Relaxed structures: amorphous SiO2/HfO2 with an oxide layer of 75% Nd and 25% Ti

Each slab has the added oxide between SiO2 below and HfO2 above. Learned potentials melted, quenched and relaxed it. DFT then relaxed only its middle, for up to 12 steps.

A slab (Hf24Nd6O109Si24Ti2), relaxed in r2SCAN:
165
Lattice="10.5 0 0 0 10.5 0 0 0 29" pbc="T T F"
O 7.592 0.254 5.094
O 5.003 0.852 5.085
O 8.409 8.034 5.1
O 10.147 10.115 5.32
O 2.281 0.068 5.371
O 4.732 4.597 5.534
O 7.334 5.437 5.472
O 6.743 2.852 5.64
Si 8.635 9.6 5.622
Si 6.46 1.243 5.755
O 3.147 2.494 5.838
O 2.041 4.934 5.808
Si 3.574 0.929 5.883
O 9.927 5.965 5.905
Si 8.407 6.592 5.93
Si 6.264 4.363 6.09
Si 3.355 4.049 6.223
Si 0.918 10.482 6.269
Si 0.693 5.272 6.676
O 0.814 1.424 6.991
O 8.428 9.501 7.231
O 6.341 0.931 7.347
O 0.218 3.897 7.34
O 3.861 0.274 7.359
O 7.872 6.981 7.422
O 5.873 8.886 7.538
O 0.94 9.397 7.473
O 6.105 4.55 7.721
O 3.555 4.084 7.848
O 1.153 6.205 7.903
Si 7.405 8.448 7.927
Si 5.293 10.36 7.999
Si 0.314 2.493 8.082
O 9.287 2.164 8.475
Si 4.897 4.13 8.762
Si 0.877 9.458 9.147
O 5.432 2.711 9.332
O 1.25 2.713 9.387
Si 0.724 6.337 9.453
O 7.653 8.558 9.507
O 5.218 0.065 9.603
O 10.078 10.426 9.61
O 0.647 7.929 9.718
Si 9.135 1.247 9.859
O 4.656 5.215 9.882
O 2.243 9.888 9.86
O 9.789 5.758 9.974
O 7.512 1.114 10.125
Si 5.943 1.447 10.149
O 1.815 5.315 10.123
Si 1.791 3.754 10.52
O 5.539 7.448 10.541
O 3.277 3.233 10.932
Si 7.019 8.024 10.891
Si 4.731 6.157 11.185
O 9.564 1.935 11.272
Nd 3.625 9.146 11.447
Si 9.249 5.914 11.521
O 7.899 6.827 11.513
O 5.274 1.605 11.64
O 3.46 6.908 11.784
O 0.935 3.637 11.875
O 6.66 9.23 11.874
Si 3.837 2.326 12.136
O 8.898 4.394 12.062
Si 9.953 3.141 12.298
O 5.61 5.309 12.281
O 2.788 1.147 12.439
O 10.309 6.603 12.482
O 2.14 9.403 13.414
Nd 6.676 0.176 13.48
O 4.161 3.193 13.473
O 6.923 2.605 13.588
Ti 5.837 4.044 13.582
O 4.475 10.393 13.837
Si 2.888 0.273 13.887
O 10.087 2.767 13.856
O 9.241 9.736 13.963
Nd 0.474 7.952 14.057
O 6.58 4.851 15.027
O 2.323 1.179 15.075
O 1.892 6.527 15.158
O 6.981 9.218 15.286
Nd 8.389 3.071 15.394
Nd 1.561 3.248 15.59
Ti 8.716 9.67 15.633
Nd 6.758 6.952 15.937
O 4.386 7.47 15.993
O 9.464 8.015 16.048
O 9.089 0.98 16.128
O 10 4.437 16.113
Si 3.147 6.386 16.094
O 3.581 4.79 16.176
O 0.447 2.678 17.727
O 5.618 2.681 17.738
O 2.845 6.638 17.732
O 3.087 2.654 17.778
O 8.167 6.297 17.776
O 5.589 9.799 17.814
O 8.359 2.879 17.853
O 5.515 6.19 17.863
O 8.306 9.686 17.862
O 0.305 9.775 17.855
O 3.111 9.814 17.913
O 0.25 6.306 17.989
Hf 9.664 1 18.124
Hf 4.455 4.332 18.07
Hf 9.73 4.545 18.112
Hf 4.373 8.133 18.148
Hf 4.429 0.973 18.233
Hf 9.674 8.02 18.184
Hf 1.775 2.727 19.363
Hf 7.037 2.761 19.378
Hf 6.968 6.211 19.421
Hf 1.706 6.31 19.414
Hf 6.998 9.743 19.38
Hf 1.724 9.782 19.38
O 0.653 1.035 19.638
O 5.884 1.019 19.647
O 5.891 4.432 19.594
O 0.688 4.456 19.578
O 5.883 8.008 19.559
O 3.206 4.561 19.679
O 0.644 8.06 19.684
O 3.203 1.048 19.844
O 8.42 1.022 19.78
O 8.419 4.568 19.83
O 3.184 7.998 19.834
O 8.408 7.982 19.838
O 2.046 2.771 21.492
O 7.294 2.774 21.503
O 2.043 6.275 21.497
O 7.29 6.277 21.509
O 2.041 9.766 21.492
O 7.289 9.77 21.505
O 4.574 2.77 21.694
O 9.821 2.772 21.698
O 4.573 6.27 21.691
O 9.819 6.272 21.697
O 4.57 9.768 21.699
O 9.817 9.768 21.701
Hf 3.461 1.019 21.976
Hf 8.709 1.02 21.987
Hf 3.459 4.52 21.975
Hf 8.707 4.521 21.99
Hf 3.456 8.018 21.978
Hf 8.703 8.02 21.992
Hf 0.799 2.768 23.081
Hf 6.044 2.769 23.087
Hf 0.794 6.269 23.083
Hf 6.038 6.269 23.09
Hf 0.797 9.766 23.082
Hf 6.043 9.768 23.09
O 2.092 1.016 23.446
O 2.092 4.515 23.45
O 4.897 1.021 23.51
O 7.339 1.021 23.458
O 10.152 1.02 23.51
O 4.896 4.522 23.507
O 7.339 4.517 23.465
O 10.151 4.522 23.512
O 2.092 8.022 23.456
O 4.895 8.016 23.51
O 7.339 8.024 23.47
O 10.15 8.017 23.514

A slab (Hf24Nd6O109Si24Ti2), relaxed in r2SCAN:
165
Lattice="10.5 0 0 0 10.5 0 0 0 29" pbc="T T F"
O 1.678 7.81 5.064
O 2.26 10.498 5.297
O 1.025 2.388 5.506
O 9.948 6.637 5.529
O 1.518 5.007 5.562
O 4.038 8.484 5.716
O 7.526 5.428 5.835
Si 1.042 6.544 5.845
Si 2.509 8.99 5.822
Si 2.102 1.363 6.172
O 3.497 2.172 6.162
O 5.747 3.474 6.236
O 5.216 6.1 6.197
O 5.687 0.768 6.322
Si 0.705 3.779 6.281
O 9.637 4.157 6.255
Si 9.001 5.64 6.383
Si 6.244 4.941 6.682
Si 4.938 7.596 6.724
Si 4.978 2.168 6.776
O 6.199 8.6 6.996
O 1.365 6.654 7.444
O 2.074 9.091 7.374
Si 6.011 10.142 7.463
O 1.629 1.094 7.72
O 0.963 3.523 7.883
O 8.922 6.267 7.875
O 7.383 0.137 8.131
O 4.189 7.248 8.092
O 9.574 1.588 8.18
O 6.573 4.87 8.289
O 4.911 2.234 8.419
Si 1.471 7.997 8.37
Si 0.591 2.062 8.524
O 4.709 10.22 8.489
O 10.448 8.305 8.797
Si 8.236 1.189 8.999
Si 9.242 7.261 9.122
O 7.354 2.477 9.286
Si 4.437 0.994 9.46
Si 7.122 4.039 9.597
Si 3.962 7.471 9.681
O 2.36 7.929 9.723
O 8.049 8.204 9.7
O 0.725 2.026 10.143
O 8.576 4.485 10.09
O 3.039 0.777 10.172
O 8.681 0.26 10.306
O 9.974 6.539 10.332
O 4.148 6.075 10.432
O 4.77 8.584 10.491
O 5.576 0.699 10.628
O 6.048 4.264 10.77
Si 8.302 9.289 10.95
Nd 1.336 9.951 11.088
O 0.521 4.496 11.192
Si 9.559 5.225 11.16
Si 5.397 9.776 11.392
Si 0.687 2.94 11.533
Si 5.107 5.323 11.539
O 6.889 9.284 11.807
O 9.351 8.745 12.014
O 2.084 2.724 12.315
O 9.883 2.53 12.353
O 3.985 4.463 12.362
O 8.866 5.554 12.537
O 5.766 6.367 12.535
O 1.652 8.282 12.646
O 4.422 9.903 12.67
O 0.43 0.145 12.961
Si 3.347 3.214 13.206
O 4.36 1.963 13.378
Nd 7.814 7.222 13.487
Nd 2.889 6.543 13.752
Si 4.257 0.439 13.931
Ti 0.488 8.954 13.946
Hf 9.786 1.573 14.076
O 8.014 0.785 14.304
O 3.143 3.962 14.631
O 2.893 0.116 14.677
O 9.836 7.714 14.713
O 1.169 2.176 14.828
O 5.372 0.042 15.008
O 1.185 5.585 14.984
O 1.742 8.327 15.272
O 10.348 10.336 15.336
O 4.356 6.731 15.369
O 9.371 3.243 15.497
O 7.627 6.178 15.588
O 6.634 2.949 15.936
Hf 7.084 0.372 15.977
Hf 1.211 3.802 16.041
Hf 1.474 0.579 16.055
O 7.317 8.82 16.072
Nd 4.913 4.578 16.265
Hf 0.525 6.936 16.276
Si 8.119 3.159 16.567
Nd 4.194 8.683 16.639
Ti 7.614 7.248 16.934
O 8.367 1.616 17.221
O 0.768 1.999 17.332
O 2.83 3.884 17.266
O 0.217 5.101 17.283
O 2.266 7.065 17.442
O 2.705 10.345 17.458
O 5.831 10.394 17.599
O 6.046 6.508 17.745
O 8.118 4.234 17.828
O 9.44 7.297 17.806
O 9.995 10.044 18.308
O 5.205 3.757 18.595
Hf 9.85 1.501 18.768
Hf 9.723 5.02 19.061
O 3.947 8.607 19.095
Hf 6.142 5.285 19.339
Hf 2.582 7.085 19.335
Nd 3.088 3.246 19.399
O 10.381 3.284 19.44
Hf 9.63 8.594 19.444
O 7.62 8.759 19.353
Hf 2.637 10.172 19.422
Hf 6.385 10.299 19.439
O 1.27 8.617 19.702
O 4.307 0.889 19.896
O 1.145 1 19.899
O 7.923 0.984 19.862
O 4.279 5.941 19.914
O 8.014 5.911 19.921
O 0.882 6.024 19.89
O 2.675 9.986 21.542
O 6.172 9.989 21.543
O 9.675 9.992 21.541
O 2.673 4.736 21.553
O 6.175 4.736 21.555
O 9.675 4.738 21.557
O 2.674 2.013 21.737
O 6.174 2.013 21.741
O 9.674 2.017 21.738
O 2.675 7.26 21.748
O 6.175 7.261 21.746
O 9.675 7.263 21.737
Hf 0.923 0.898 22.024
Hf 4.423 0.897 22.023
Hf 7.924 0.899 22.023
Hf 0.923 6.146 22.037
Hf 4.424 6.146 22.038
Hf 7.925 6.146 22.039
Hf 2.674 3.479 23.133
Hf 6.174 3.478 23.135
Hf 9.675 3.479 23.137
Hf 2.675 8.735 23.129
Hf 6.175 8.735 23.129
Hf 9.675 8.733 23.124
O 0.925 4.772 23.509
O 4.423 4.772 23.508
O 7.923 4.772 23.511
O 0.923 10.024 23.495
O 4.422 10.026 23.496
O 7.921 10.025 23.492
O 0.924 2.329 23.555
O 4.422 2.33 23.553
O 7.924 2.33 23.557
O 0.92 7.585 23.559
O 4.425 7.585 23.562
O 7.928 7.586 23.559

A slab (Hf24Nd6O109Si24Ti2), relaxed in r2SCAN:
165
Lattice="10.5 0 0 0 10.5 0 0 0 30" pbc="T T F"
O 0.426 2.668 5.492
O 3.056 2.138 5.614
O 5.72 2.302 5.557
O 8.345 2.953 5.645
O 6.562 4.777 6.123
Si 6.883 3.196 6.253
Si 4.426 1.811 6.405
Si 1.737 2.535 6.448
Si 9.728 3.36 6.353
O 4.343 6.039 6.447
O 10.031 4.957 6.478
O 3.531 8.483 6.526
O 1.696 6.511 6.626
O 4.562 0.267 6.782
Si 3.181 6.99 7.027
O 1.871 3.975 7.217
Si 5.746 5.693 7.172
Si 0.891 5.282 7.318
O 1.403 1.349 7.524
Si 4.098 9.515 7.648
O 6.633 6.939 7.66
O 4.299 2.592 7.829
O 6.863 2.815 7.847
O 9.836 2.84 7.907
O 9.449 0.381 8.382
Si 0.095 1.511 8.48
O 5.412 4.876 8.533
O 5.341 8.984 8.537
Si 5.512 3.273 8.647
O 3.284 7.019 8.662
O 7.892 8.933 8.709
O 2.936 9.624 8.8
O 0.522 5.616 8.856
Si 6.588 8.017 8.864
Si 8.489 10.198 9.47
Si 2.795 8.226 9.669
O 0.561 1.689 9.988
O 7.391 0.724 10.071
O 5.527 2.604 10.103
O 1.272 7.845 10.075
Si 0.363 6.482 10.223
O 9.264 6.73 10.393
O 6.645 7.407 10.354
O 9.327 9.597 10.7
Si 6.178 1.372 10.919
O 3.773 8.325 11.001
Si 7.839 6.498 11.098
O 5.069 0.197 11.166
O 7.155 5.11 11.318
Si 0.63 2.002 11.555
O 0.874 5.757 11.578
O 3.834 4.38 11.764
O 2.209 2.093 11.933
O 10.402 3.39 11.916
Si 4.503 9.443 12
Si 9.703 9.868 12.231
O 10.329 0.848 12.344
O 6.667 1.959 12.335
Nd 5.287 5.807 12.548
Si 3.106 3.266 12.632
O 7.849 7.171 12.643
Si 0.489 4.668 12.729
O 0.212 8.717 12.704
O 5.779 8.7 12.762
O 3.422 9.804 13.121
O 8.277 9.825 13.098
O 4.3 2.455 13.449
Si 7.305 8.526 13.365
O 1.911 4.129 13.454
Si 5.982 2.658 13.643
Ti 1.728 9.145 13.723
O 6.366 4.211 13.85
O 10.088 5.118 13.962
O 1.006 0.016 14.587
O 6.32 1.739 14.925
O 4.803 6.5 14.873
O 2.176 7.993 14.895
O 7.383 8.272 14.945
Nd 7.956 5.756 15.285
O 3.774 3.774 15.607
Nd 7.706 0.04 15.882
O 1.503 2.169 15.879
Nd 1.12 4.439 15.864
Nd 4.048 1.574 15.96
Si 1.008 0.649 16.092
Ti 4.478 5.249 16.209
Nd 3.921 8.302 16.411
O 9.976 0.333 16.609
O 5.602 10.23 16.614
O 6.277 5.122 16.707
O 9.582 5.236 16.653
O 2.741 5.912 16.716
O 2.401 10.427 16.723
O 7.741 1.346 18.225
O 4.566 6.821 18.189
O 4.255 1.478 18.295
O 1.018 4.129 18.34
O 7.844 9.419 18.309
O 4.338 4.289 18.438
O 7.874 6.68 18.36
O 0.863 1.404 18.512
O 0.831 6.625 18.531
O 7.875 4.153 18.628
O 0.813 9.414 18.611
O 4.183 9.39 18.559
Hf 6.017 0.172 18.7
Hf 9.58 5.477 18.718
Hf 9.614 0.223 18.761
Hf 6.227 5.44 18.775
Hf 2.579 5.521 18.773
Hf 2.507 0.197 18.914
Hf 7.864 8.073 19.916
Hf 7.79 2.733 19.974
Hf 0.853 2.855 19.968
Hf 4.32 2.869 19.954
Hf 0.815 8.019 20.019
Hf 4.415 8.021 20.027
O 6.022 1.658 20.12
O 9.533 1.69 20.156
O 2.697 6.947 20.182
O 6.135 6.909 20.24
O 9.541 6.945 20.231
O 2.632 1.705 20.279
O 2.589 4.218 20.427
O 6.049 4.169 20.438
O 9.73 4.213 20.4
O 6.1 9.453 20.359
O 9.513 9.466 20.415
O 2.572 9.437 20.505
O 7.851 3.05 22.112
O 0.841 3.052 22.112
O 4.343 3.052 22.108
O 0.841 8.303 22.101
O 4.342 8.304 22.102
O 7.846 8.299 22.104
O 0.841 0.33 22.296
O 4.345 0.33 22.298
O 7.844 0.327 22.293
O 0.839 5.577 22.304
O 4.341 5.577 22.305
O 7.844 5.576 22.304
Hf 2.589 4.463 22.594
Hf 6.092 4.465 22.596
Hf 9.591 4.459 22.599
Hf 2.591 9.716 22.582
Hf 6.093 9.713 22.585
Hf 9.592 9.71 22.581
Hf 0.841 1.795 23.691
Hf 4.344 1.799 23.691
Hf 7.845 1.792 23.691
Hf 7.842 7.049 23.69
Hf 0.84 7.051 23.688
Hf 4.339 7.052 23.688
O 2.592 0.649 24.11
O 6.096 0.648 24.114
O 9.59 0.644 24.111
O 2.594 3.09 24.066
O 6.091 3.091 24.065
O 9.593 3.087 24.073
O 2.589 5.902 24.118
O 6.091 5.904 24.117
O 9.589 5.9 24.121
O 2.588 8.343 24.054
O 6.088 8.345 24.06
O 9.592 8.342 24.06

A slab (Hf24Nd6O109Si24Ti2), relaxed in r2SCAN:
165
Lattice="10.5 0 0 0 10.5 0 0 0 30" pbc="T T F"
O 8.34 2.939 5.466
O 9.342 5.638 5.706
O 2.795 9.296 5.896
O 0.24 7.899 6.03
O 4.373 0.968 6.054
O 0.444 3.66 6.064
Si 9.357 4.074 6.152
O 2.63 5.498 6.171
O 7.881 7.636 6.427
O 5.598 9.187 6.477
O 5.832 3.13 6.595
Si 9.432 7.019 6.573
Si 4.148 9.952 6.602
O 2.979 3.093 6.671
Si 1.805 4.212 6.796
O 5.072 6.774 6.764
Si 1.552 8.604 6.769
Si 4.413 2.364 6.903
Si 7.42 2.819 6.875
Si 6.339 7.835 7.041
Si 3.541 6.37 7.219
O 8.438 3.956 7.55
O 2.469 7.542 7.634
O 0.802 9.751 7.633
O 7.462 1.465 7.808
O 9.897 6.681 8.114
O 3.784 10.035 8.194
O 1.189 4.68 8.253
O 4.423 2.023 8.491
O 3.766 5.393 8.494
O 6.7 7.83 8.618
Si 0.62 0.262 8.872
O 9.77 1.144 8.859
O 1.883 1.278 8.873
Si 3.447 0.871 9.056
Si 0.252 5.694 9.114
Si 8.202 1.289 9.262
O 7.104 0.275 9.983
O 9.855 4.675 10.03
Si 4.25 5.699 10.043
O 0.95 6.712 10.114
Si 6.539 7.578 10.189
O 0.869 9.926 10.215
O 8.198 2.533 10.316
O 5.795 6.137 10.252
O 4.133 0.488 10.497
O 3.412 6.936 10.664
O 5.611 8.787 10.778
Si 5.711 10.39 10.806
O 3.936 4.392 10.947
O 7.981 7.634 10.88
Si 9.093 3.735 11.095
Si 1.946 6.883 11.363
Si 0.807 9.633 11.81
O 7.966 4.444 12.02
O 9.721 9.386 12.016
O 1.727 8.308 12.088
Si 8.868 8.006 12.2
O 5.769 0.535 12.264
O 9.934 2.958 12.262
O 1.965 5.545 12.321
Si 3.239 4.49 12.435
O 9.879 6.841 12.551
O 1.367 0.322 12.743
Nd 7.231 2.246 12.858
O 2.929 3.02 12.934
Nd 3.623 0.917 13.22
O 4.318 5.282 13.4
O 7.834 8.311 13.404
Nd 9.476 5.111 13.855
O 8.252 0.439 13.991
O 5.352 2.276 14.309
Nd 10.4 1.605 14.351
Si 7.678 9.502 14.524
O 8.315 3.18 14.594
O 6.031 9.532 14.673
O 0.657 3.999 14.844
Si 4.697 5.666 14.914
O 4.58 7.256 15.162
O 3.573 9.831 15.248
O 6.026 4.916 15.461
Si 4.862 8.851 15.537
O 1.908 1.968 15.579
Ti 5.06 3.084 15.83
O 0.773 10.027 15.77
O 3.676 4.707 15.901
O 8.35 9.047 15.9
Hf 1.782 3.922 16.378
O 9.122 5.194 16.428
Hf 8.146 3.467 16.517
Hf 2.325 0.357 16.589
O 9.511 2.053 16.686
O 4.043 1.88 16.787
O 1.132 5.853 16.985
O 5.212 8.863 17.1
O 6.287 2.924 17.192
Nd 9.934 9.183 17.409
Ti 10.224 5.473 17.965
O 0.703 3.606 18.14
O 0.946 0.604 18.215
O 3.36 0.1 18.502
O 3.206 3.663 18.457
Nd 4.7 5.423 18.537
O 9.358 7.078 18.503
O 8.744 0.274 18.574
O 8.713 3.731 18.569
Hf 9.918 1.967 18.736
O 3.581 7.396 18.73
Hf 4.591 2.006 18.799
Hf 4.764 9.112 18.99
O 5.798 0.494 19.349
O 6.736 5.772 19.36
O 5.661 3.417 19.707
O 6.548 8.604 19.732
O 1.095 8.884 19.721
O 0.984 5.622 19.751
Hf 8.034 7.185 20.038
Hf 7.591 0.01 20.127
Hf 1.968 0.215 20.062
Hf 1.971 3.815 20.055
Hf 7.504 3.943 20.15
Hf 2.158 7.251 20.148
O 0.825 2.049 20.294
O 3.407 1.915 20.49
O 8.472 1.982 20.5
O 3.425 5.411 20.585
O 8.824 5.435 20.708
O 8.85 8.99 20.661
O 3.498 9.087 20.662
O 7.531 0.231 22.242
O 7.532 3.73 22.242
O 7.533 7.229 22.241
O 2.28 0.232 22.252
O 2.28 3.73 22.251
O 2.282 7.229 22.253
O 4.806 0.226 22.447
O 10.058 0.225 22.443
O 4.806 3.725 22.447
O 10.059 3.727 22.442
O 4.807 7.225 22.445
O 10.06 7.227 22.44
Hf 3.693 1.976 22.739
Hf 8.946 1.976 22.727
Hf 3.693 5.475 22.738
Hf 8.945 5.476 22.726
Hf 3.695 8.975 22.737
Hf 8.946 8.976 22.726
Hf 1.029 0.225 23.835
Hf 6.282 0.224 23.829
Hf 1.028 3.725 23.834
Hf 6.283 3.725 23.829
Hf 1.028 7.225 23.834
Hf 6.282 7.224 23.828
O 2.323 1.979 24.211
O 7.576 1.978 24.199
O 2.323 5.476 24.21
O 7.575 5.478 24.197
O 2.323 8.978 24.208
O 7.575 8.977 24.196
O 5.136 1.975 24.26
O 10.382 1.976 24.255
O 5.135 5.475 24.259
O 10.381 5.477 24.256
O 5.135 8.975 24.26
O 10.381 8.974 24.256

A slab (Hf24Nd6O109Si24Ti2), relaxed in r2SCAN:
165
Lattice="10.5 0 0 0 10.5 0 0 0 29" pbc="T T F"
O 6.88 1.986 5.113
O 9.453 3.037 5.103
O 0.9 5.006 5.207
O 8.8 5.603 5.328
O 7.811 8.13 5.348
O 8.746 0.333 5.486
O 3.539 5.602 5.505
O 6.226 5.941 5.607
Si 8.409 1.913 5.689
Si 9.922 4.499 5.723
O 1.839 7.519 5.717
O 4.389 0.881 5.766
O 4.967 3.49 5.812
Si 7.684 6.596 5.95
Si 5.539 1.998 6.036
Si 2.026 5.938 5.97
O 10.185 8.838 6.036
O 2.057 10.131 6.018
Si 4.941 5.082 6.123
Si 8.664 9.329 6.097
Si 1.22 8.806 6.46
Si 3.386 0.126 6.807
O 8.416 2.32 7.26
O 10.035 4.465 7.352
O 3.985 9.291 7.493
O 5.978 1.661 7.582
O 1.813 5.718 7.571
O 7.998 6.759 7.564
O 8.048 9.364 7.617
O 4.933 5.23 7.726
O 3.024 1.074 8.051
O 1.68 3.224 8.149
O 1.264 8.725 8.082
Si 0.859 4.606 8.266
O 5.887 7.891 8.275
Si 7.259 2.281 8.376
Si 7.469 8.053 8.416
Si 4.512 8.521 8.794
Si 2.846 2.401 8.92
O 6.752 3.711 9.019
O 4.192 3.236 9.116
Si 5.268 4.424 9.073
O 3.53 7.321 9.284
O 7.741 1.264 9.504
Si 0.778 9.175 9.545
O 9.922 10.099 9.655
O 0.429 4.908 9.781
O 8.007 7.942 9.937
O 4.918 9.429 10.084
O 1.935 10.08 10.149
O 5.036 5.439 10.336
Si 8.806 0.51 10.437
O 2.485 2.032 10.45
O 0.783 7.842 10.471
Si 3.792 6.478 10.66
O 2.563 5.519 11.161
Si 2.311 0.653 11.274
O 9.465 1.735 11.279
Si 1.04 4.97 11.272
O 7.915 10.058 11.408
Si 8.103 8.419 11.501
Si 4.558 9.235 11.679
O 4.055 7.646 11.76
O 3.577 0.002 11.978
O 0.818 3.563 12.014
Si 0.444 7.639 12.051
O 0.154 6.011 12.184
O 9.558 8.396 12.23
O 1.174 0.969 12.382
Si 0.074 2.16 12.395
O 7.304 7.394 12.447
O 5.656 9.424 12.799
O 1.477 8.102 13.164
O 9.845 2.344 13.804
Nd 8.5 5.471 13.931
Hf 6.533 8.252 14.233
Nd 7.615 1.514 14.391
O 2.745 10.452 14.486
O 7.727 9.799 14.667
O 7.094 3.891 14.758
O 5.4 6.586 14.76
Ti 1.676 9.06 14.787
O 5.442 1.6 15.252
O 8.024 7.177 15.295
O 9.833 4.817 15.563
O 0.218 9.522 15.59
O 5.333 9.082 15.769
Hf 4.109 0.298 15.855
Nd 5.093 3.824 15.952
Nd 0.198 2.84 16.064
O 2.776 8.484 16.215
O 8.797 1.385 16.379
O 2.907 1.888 16.403
Hf 4.595 7.255 16.412
O 3.442 5.603 16.529
Nd 8.698 9.264 16.674
Nd 8.293 5.483 17.367
O 6.111 6.533 17.595
O 6.607 3.442 17.82
O 9.378 3.455 17.89
O 9.22 7.409 17.91
O 6.971 0.206 17.989
O 1.467 3.626 18.036
O 3.99 10.468 18.041
O 3.99 3.594 18.124
O 1.33 0.22 18.16
Hf 8.005 1.964 18.205
O 1.442 7.057 18.174
Hf 2.396 8.893 18.228
Hf 2.709 5.3 18.413
Hf 2.809 1.857 18.454
O 4.033 7.776 18.53
O 9.635 9.293 19.447
Hf 5.648 0.176 19.477
O 9.54 1.627 19.549
O 9.52 5.407 19.533
Hf 10.413 7.208 19.495
Hf 5.436 3.646 19.579
Hf 0.083 3.673 19.586
Hf 5.615 6.944 19.561
Ti 0.195 0.16 19.73
O 4.228 5.415 19.743
O 4.348 1.8 19.776
O 6.822 1.899 20.001
O 6.751 5.296 20.026
O 6.361 8.827 20.003
O 1.525 1.954 20.075
O 1.48 5.247 20.074
O 1.578 8.913 20.071
O 0.308 0.111 21.695
O 5.559 0.113 21.699
O 0.307 3.606 21.691
O 5.558 3.611 21.7
O 0.305 7.109 21.691
O 5.558 7.111 21.698
O 2.838 0.11 21.89
O 8.088 0.115 21.893
O 2.838 3.612 21.887
O 8.086 3.613 21.893
O 2.837 7.11 21.891
O 8.087 7.114 21.898
Hf 1.723 1.86 22.172
Hf 6.972 1.864 22.182
Hf 1.725 5.359 22.173
Hf 6.975 5.363 22.183
Hf 1.725 8.86 22.175
Hf 6.976 8.864 22.181
Hf 4.311 0.11 23.282
Hf 9.562 0.113 23.282
Hf 4.308 3.61 23.282
Hf 9.563 3.61 23.28
Hf 4.311 7.109 23.283
Hf 9.565 7.111 23.283
O 0.361 5.359 23.648
O 0.36 1.861 23.651
O 3.166 1.863 23.698
O 5.608 1.86 23.659
O 8.417 1.864 23.707
O 3.166 5.36 23.704
O 5.609 5.362 23.658
O 8.419 5.362 23.709
O 0.361 8.856 23.651
O 3.166 8.861 23.705
O 5.609 8.86 23.655
O 8.419 8.867 23.709
